Relaxed structures from a DFT study of the aqueous cleavage of the Si-H bond of Si(OSiH3)(SiH3)(OH)-H (a cluster model of silicon with oxygen) by F⁻; 3 further explicit waters

They can include metastable forms and fragments. Learned potentials proposed many of the starting structures.

The reactants' complex (1 F, 14 H, 5 O and 3 Si atoms, charge -1, singlet), relaxed in B3LYP-D4 in a continuum of water:
23
pbc="F F F"
O 1.391 -0.777 1.048
Si 1.422 0.212 -0.251
Si 3.299 1.606 -0.024
O 0.047 1.145 -0.334
Si -0.711 2.359 0.497
H 1.422 -0.556 -1.52
F -0.347 -2.568 1.152
O -2.525 -1.157 1.042
O -0.645 -3.007 -1.461
O -2.07 -0.502 -1.601
H 0.69 -1.519 1.099
H 3.226 2.371 1.25
H 4.553 0.806 -0.02
H 3.368 2.579 -1.148
H 0.204 3.521 0.615
H -1.092 1.895 1.852
H -1.919 2.737 -0.268
H -3.278 -1.732 1.242
H -1.716 -1.735 1.141
H -0.499 -2.918 -0.487
H -1.117 -2.178 -1.683
H -2.352 -0.721 -0.679
H -1.351 0.139 -1.462

The products' complex (1 F, 14 H, 5 O and 3 Si atoms, charge -1, singlet), relaxed in B3LYP-D4 in a continuum of water:
23
pbc="F F F"
O -0.925 0.376 0.882
Si -0.461 1.187 -0.398
Si -1.421 0.451 -2.405
O 1.176 1.253 -0.573
Si 2.627 0.796 0.054
H 1.857 -1.56 -2.278
F -0.878 2.77 -0.26
O -0.104 -2.197 1.043
O 0.401 0.829 3.171
O -3.43 -0.566 0.992
H -0.394 -1.249 0.973
H -1.363 -1.032 -2.493
H -0.721 1.011 -3.593
H -2.851 0.857 -2.483
H 3.124 1.838 0.986
H 2.504 -0.491 0.781
H 3.587 0.642 -1.064
H 1.341 -1.769 -1.759
H 0.863 -2.149 1.068
H 1.007 0.078 3.246
H -0.103 0.657 2.328
H -2.497 -0.216 0.953
H -3.34 -1.516 0.828

An intermediate (1 F, 14 H, 5 O and 3 Si atoms, charge -1, singlet), relaxed in B3LYP-D4 in a continuum of water:
23
pbc="F F F"
O -1.523 -0.503 0.867
Si -0.426 -1.389 -0.087
Si 1.892 -1.045 0.167
O -0.539 -0.149 -1.417
Si -0.861 -0.379 -3.004
H -0.963 -2.443 -1
F -0.351 -2.583 1.202
O 0.069 2.363 -0.608
O -0.491 0.265 3.28
O 1.049 2.268 2.015
H -1.827 0.304 0.425
H 2.327 -1.032 1.594
H 2.637 -2.174 -0.472
H 2.42 0.2 -0.461
H 0.138 -1.279 -3.646
H -2.206 -0.979 -3.215
H -0.815 0.936 -3.692
H -0.768 2.851 -0.629
H -0.163 1.451 -0.925
H 0.079 -0.46 3.581
H -0.901 -0.07 2.445
H 0.686 2.277 1.1
H 0.537 1.572 2.481

A reactant or product on its own (8 H, 2 O and 3 Si atoms, singlet), relaxed in B3LYP-D4 in a continuum of water:
13
pbc="F F F"
O -1.213 -0.169 -2.061
Si 0.01 -0.649 -1.052
Si -0.849 -1.647 0.899
O 0.959 0.625 -0.632
Si 1.264 1.883 0.386
H -1.956 0.335 -1.693
H 0.828 -1.554 -1.887
H -1.585 -2.894 0.562
H -1.786 -0.712 1.577
H 0.251 -1.982 1.843
H 0.711 3.131 -0.191
H 2.731 2.011 0.545
H 0.635 1.622 1.704

A reactant or product on its own (1 F, 7 H, 2 O and 3 Si atoms, singlet), relaxed in B3LYP-D4 in a continuum of water:
13
pbc="F F F"
O -0.684 -1.842 0.002
Si 0.379 -0.65 -0.36
F 1.855 -1.32 -0.479
Si -0.053 0.507 -2.343
O 0.42 0.334 0.923
Si -0.048 0.721 2.462
H -0.893 -2.53 -0.649
H -0.081 -0.444 -3.483
H -1.369 1.184 -2.23
H 1.011 1.519 -2.566
H -1.49 1.06 2.465
H 0.752 1.888 2.891
H 0.2 -0.428 3.364
